PbWF6 (R-3)

This crystal was derived from SrMoF6 (R-3; itself a constructed crystal) by replacing Sr by Pb, then replacing Mo by W.

Quantum ESPRESSO relaxed the cell in PBEsol, with PseudoDojo 0.4.1 norm-conserving PBEsol pseudopotentials, cutoffs of 90 Ry for the orbitals and 360 Ry for the density, and Gaussian smearing of 0.1 eV. A copy was also relaxed with the machine-learned potential PET-OMat-S.

Computing times, on virtual CPUs of a shared Intel Xeon server
Method | k-points | One run
PBEsol (Quantum ESPRESSO) | 9×9×9 | 3.2 min on 16 CPUs
r2SCAN (VASP) | 9×9×9 | not given
HSE06 (VASP) | 5×5×5 | not given
PET-OMat-S | n/a | under 1 s on 1 CPU
One run is the wall time to compute the 8-atom cell from scratch, at fixed geometry with those k-points, plus any analysis of its bands, orbitals and charges, which differs between methods.

The density of states is a broadened average over interpolated bands, and can be 20% or more from the value at the Fermi level itself.

data_PbWF6
_symmetry_space_group_name_H-M 'R-3'
_symmetry_Int_Tables_number 148
_cell_length_a 5.471
_cell_length_b 5.471
_cell_length_c 16.316
_cell_angle_alpha 90
_cell_angle_beta 90
_cell_angle_gamma 120
loop_
_atom_site_label
_atom_site_fract_x
_atom_site_fract_y
_atom_site_fract_z
F1 0.0452 0.3858 0.2389
Pb1 0 0 0
W1 0 0 0.5

Method | Formation energy (eV/atom) | Volume per atom (Å³) | Density of states at E_F (states/eV per atom)
PBEsol | −2.296 | 17.62 | 1.77
PET-OMat-S | n/a | 21.05 | n/a

It has no band gap in PBEsol, and the states at the Fermi level are mainly W d.

At 0 K, PET-OMat-S finds it unstable, with imaginary vibration at the zone centre (down to 199i cm⁻¹).